Relaxed structures: R3m InSe(0001) on C2/m Lu2Si2O7(010)

7 cells of InSe(0001) on 3 of Lu2Si2O7(010), with [10-10] along [100]; the film is strained by −1.3% and −4.6% in the plane and +2.1% along its normal. The learned potential PET-MAD placed the film on the substrate, for up to three pairs of terminations. DFT then relaxed up to 6 Å on each side of the interface, with the rest of the substrate held and the rest of the film rigid, and the same atoms of each slab alone.

The interface (42 In, 30 Lu, 105 O, 42 Se and 30 Si atoms), relaxed in r2SCAN+rVV10:
249
Lattice="-1.4087 6.5516 0 -14.0981 0 0 0 0 60.48" pbc="T T F"
O -13.279 1.763 7.403
O -8.58 1.763 7.403
O -3.88 1.763 7.403
Lu -10.106 3.27 7.398
Lu -5.407 3.27 7.398
Lu -0.708 3.27 7.398
O -11.618 4.79 7.402
O -6.919 4.79 7.402
O -2.22 4.79 7.402
Si -12.494 1.431 8.764
Si -7.795 1.431 8.764
Si -3.095 1.431 8.764
Si -12.41 5.116 8.762
Si -7.71 5.116 8.762
Si -3.011 5.116 8.762
O -13.156 6.55 8.787
O -8.457 6.55 8.787
O -3.758 6.55 8.787
O -11.221 2.465 8.929
O -6.522 2.465 8.929
O -1.822 2.465 8.929
O -13.682 4.083 8.924
O -8.983 4.083 8.924
O -4.284 4.083 8.924
O -13.412 1.53 10.131
O -8.712 1.53 10.131
O -4.013 1.53 10.131
O -11.494 5.016 10.131
O -6.794 5.016 10.131
O -2.095 5.016 10.131
Lu -14.799 3.276 10.612
Lu -10.1 3.276 10.612
Lu -5.401 3.276 10.612
Lu -9.4 0 11.519
Lu -4.701 0 11.519
Lu -0.002 0 11.519
O -10.806 1.713 11.937
O -6.107 1.713 11.937
O -1.407 1.713 11.937
O -14.1 4.839 11.937
O -9.401 4.839 11.937
O -4.701 4.839 11.937
O -12.933 0.741 13.271
O -8.233 0.741 13.271
O -3.534 0.741 13.271
Si -11.725 1.823 13.271
Si -7.026 1.823 13.271
Si -2.326 1.823 13.271
O -12.453 3.276 13.271
O -7.753 3.276 13.271
O -3.054 3.276 13.271
Si -13.181 4.728 13.271
Si -8.481 4.728 13.271
Si -3.782 4.728 13.271
O -11.973 5.811 13.271
O -7.274 5.811 13.271
O -2.574 5.811 13.271
O -10.798 1.722 14.61
O -6.098 1.722 14.61
O -1.399 1.722 14.61
O -14.108 4.83 14.61
O -9.408 4.83 14.61
O -4.709 4.83 14.61
Lu -9.399 0 14.955
Lu -4.699 0 14.955
Lu 0 0 14.955
Lu -10.103 3.276 15.955
Lu -5.404 3.276 15.955
Lu -0.704 3.276 15.955
O -13.403 1.554 16.3
O -8.704 1.554 16.3
O -4.005 1.554 16.3
O -11.502 4.997 16.3
O -6.803 4.997 16.3
O -2.103 4.997 16.3
O -11.748 0 17.639
O -7.049 0 17.639
O -2.35 0 17.639
Si -12.476 1.452 17.639
Si -7.777 1.452 17.639
Si -3.078 1.452 17.639
O -11.269 2.535 17.639
O -6.569 2.535 17.639
O -1.87 2.535 17.639
O -13.637 4.017 17.639
O -8.938 4.017 17.639
O -4.238 4.017 17.639
Si -12.429 5.099 17.639
Si -7.73 5.099 17.639
Si -3.031 5.099 17.639
O -13.403 1.554 18.978
O -8.704 1.554 18.978
O -4.005 1.554 18.978
O -11.502 4.997 18.978
O -6.803 4.997 18.978
O -2.103 4.997 18.978
Lu -10.103 3.276 19.323
Lu -5.404 3.276 19.323
Lu -0.704 3.276 19.323
Lu -9.399 0 20.323
Lu -4.699 0 20.323
Lu 0 0 20.323
O -10.798 1.722 20.667
O -6.098 1.722 20.667
O -1.399 1.722 20.667
O -14.108 4.83 20.667
O -9.408 4.83 20.667
O -4.709 4.83 20.667
O -12.933 0.741 22.007
O -8.233 0.741 22.007
O -3.534 0.741 22.007
Si -11.725 1.823 22.007
Si -7.026 1.823 22.007
Si -2.326 1.823 22.007
O -12.453 3.276 22.007
O -7.753 3.276 22.007
O -3.054 3.276 22.007
Si -13.181 4.728 22.007
Si -8.481 4.728 22.007
Si -3.782 4.728 22.007
O -11.973 5.811 22.007
O -7.274 5.811 22.007
O -2.574 5.811 22.007
O -10.791 1.72 23.337
O -6.092 1.711 23.336
O -1.396 1.708 23.335
O -14.112 4.84 23.335
O -9.413 4.844 23.336
O -4.716 4.831 23.337
Lu -9.398 0.006 23.715
Lu -6.108 6.547 23.717
Lu -1.409 6.55 23.713
Lu -10.086 3.282 24.647
Lu -0.71 3.274 24.637
Lu -5.416 3.27 24.654
O -13.419 1.529 25.088
O -4.027 1.531 25.104
O -8.697 1.558 25.07
O -11.475 5.024 25.103
O -6.803 4.996 25.079
O -2.096 5.018 25.084
O -11.226 2.467 26.294
O -1.825 2.48 26.309
O -13.682 4.074 26.292
O -4.28 4.083 26.31
O -7.048 0 26.428
Si -12.496 1.431 26.443
Si -7.8 1.433 26.444
O -6.533 2.482 26.357
O -8.975 4.07 26.353
Si -12.415 5.109 26.449
Si -7.709 5.117 26.448
Si -3.009 5.122 26.447
O -2.352 0.004 26.479
Si -3.092 1.443 26.454
O -13.155 6.548 26.478
O -8.663 1.688 27.782
O -13.303 1.756 27.8
O -3.893 1.776 27.816
Lu -14.792 3.285 27.841
O -11.627 4.762 27.814
O -2.185 4.811 27.797
O -6.856 4.856 27.793
Lu -10.132 3.234 27.852
Lu -5.382 3.31 27.862
Se -5.12 0.391 30.245
Se -1.284 1.3 30.278
Se -14.103 5 30.35
Se -10.274 5.976 30.264
Se -11.447 2.209 30.414
Se -7.673 3.185 30.395
Se -3.901 4.119 30.437
In -13.229 0.684 31.614
In -4.419 6.378 31.65
In -9.26 1.566 31.71
In -5.52 2.502 31.749
In -1.678 3.476 31.701
In -11.883 4.474 31.664
In -8.128 5.432 31.667
In -13.173 0.692 34.438
In -11.958 4.44 34.449
In -8.14 5.374 34.445
In -4.32 6.317 34.448
In -9.339 1.621 34.472
In -5.527 2.558 34.492
In -1.697 3.5 34.475
Se -5.072 0.359 35.792
Se -1.246 1.294 35.792
Se -11.517 2.23 35.792
Se -7.69 3.166 35.792
Se -3.863 4.102 35.792
Se -14.135 5.038 35.792
Se -10.308 5.974 35.792
Se -11.045 0.049 38.946
Se -7.218 0.985 38.946
Se -3.391 1.921 38.946
Se -13.662 2.857 38.946
Se -9.835 3.793 38.946
Se -6.009 4.729 38.946
Se -2.182 5.665 38.946
In -5.048 0.382 40.279
In -1.222 1.318 40.279
In -11.493 2.254 40.279
In -7.666 3.19 40.279
In -3.839 4.126 40.279
In -14.111 5.062 40.279
In -10.284 5.998 40.279
In -5.052 0.38 43.063
In -1.225 1.315 43.063
In -11.496 2.251 43.063
In -7.67 3.187 43.063
In -3.843 4.123 43.063
In -14.114 5.059 43.063
In -10.287 5.995 43.063
Se -11.047 0.047 44.397
Se -7.221 0.983 44.397
Se -3.394 1.919 44.397
Se -13.665 2.854 44.397
Se -9.838 3.79 44.397
Se -6.012 4.726 44.397
Se -2.185 5.662 44.397
Se -13.193 0.673 47.551
Se -9.366 1.609 47.551
Se -5.539 2.545 47.551
Se -1.712 3.481 47.551
Se -11.984 4.417 47.551
Se -8.157 5.353 47.551
Se -4.33 6.288 47.551
In -11.023 0.07 48.885
In -7.196 1.006 48.885
In -3.37 1.942 48.885
In -13.641 2.878 48.885
In -9.814 3.814 48.885
In -5.987 4.75 48.885
In -2.161 5.686 48.885
In -11.018 0.069 51.668
In -7.192 1.005 51.668
In -3.365 1.941 51.668
In -13.636 2.877 51.668
In -9.809 3.813 51.668
In -5.982 4.749 51.668
In -2.156 5.685 51.668
Se -13.186 0.671 53.002
Se -9.359 1.607 53.002
Se -5.532 2.543 53.002
Se -1.705 3.479 53.002
Se -11.977 4.415 53.002
Se -8.15 5.351 53.002
Se -4.323 6.286 53.002

The strained slab of R3m InSe(0001) alone (42 In and 42 Se atoms), relaxed in r2SCAN+rVV10:
84
Lattice="-1.4087 6.5516 0 -14.0981 0 0 0 0 35.84" pbc="T T F"
Se -5.068 0.355 6.593
Se -1.241 1.291 6.593
Se -11.512 2.227 6.593
Se -7.685 3.163 6.593
Se -3.859 4.099 6.593
Se -14.13 5.035 6.593
Se -10.303 5.971 6.593
In -13.171 0.688 7.927
In -9.345 1.624 7.927
In -5.518 2.56 7.927
In -1.691 3.496 7.927
In -11.962 4.432 7.927
In -8.136 5.368 7.927
In -4.309 6.304 7.927
In -13.178 0.688 10.707
In -9.351 1.624 10.707
In -5.525 2.56 10.707
In -1.698 3.496 10.707
In -11.969 4.431 10.707
In -8.142 5.367 10.707
In -4.316 6.303 10.707
Se -5.077 0.355 12.037
Se -1.25 1.291 12.037
Se -11.522 2.227 12.037
Se -7.695 3.163 12.037
Se -3.868 4.099 12.037
Se -14.139 5.035 12.037
Se -10.313 5.971 12.037
Se -11.049 0.045 15.191
Se -7.222 0.981 15.191
Se -3.396 1.917 15.191
Se -13.667 2.853 15.191
Se -9.84 3.789 15.191
Se -6.013 4.725 15.191
Se -2.187 5.661 15.191
In -5.053 0.379 16.524
In -1.226 1.315 16.524
In -11.497 2.251 16.524
In -7.671 3.187 16.524
In -3.844 4.123 16.524
In -14.115 5.059 16.524
In -10.288 5.995 16.524
In -5.057 0.376 19.308
In -1.23 1.312 19.308
In -11.501 2.248 19.308
In -7.674 3.184 19.308
In -3.847 4.12 19.308
In -14.119 5.056 19.308
In -10.292 5.992 19.308
Se -11.052 0.043 20.642
Se -7.225 0.979 20.642
Se -3.399 1.915 20.642
Se -13.67 2.851 20.642
Se -9.843 3.787 20.642
Se -6.016 4.723 20.642
Se -2.189 5.659 20.642
Se -13.197 0.669 23.796
Se -9.371 1.605 23.796
Se -5.544 2.541 23.796
Se -1.717 3.477 23.796
Se -11.988 4.413 23.796
Se -8.162 5.349 23.796
Se -4.335 6.285 23.796
In -11.028 0.067 25.13
In -7.201 1.003 25.13
In -3.374 1.939 25.13
In -13.646 2.875 25.13
In -9.819 3.811 25.13
In -5.992 4.747 25.13
In -2.165 5.683 25.13
In -11.023 0.066 27.913
In -7.196 1.002 27.913
In -3.369 1.938 27.913
In -13.641 2.874 27.913
In -9.814 3.81 27.913
In -5.987 4.746 27.913
In -2.161 5.682 27.913
Se -13.19 0.667 29.247
Se -9.364 1.603 29.247
Se -5.537 2.539 29.247
Se -1.71 3.475 29.247
Se -11.981 4.411 29.247
Se -8.155 5.347 29.247
Se -4.328 6.283 29.247
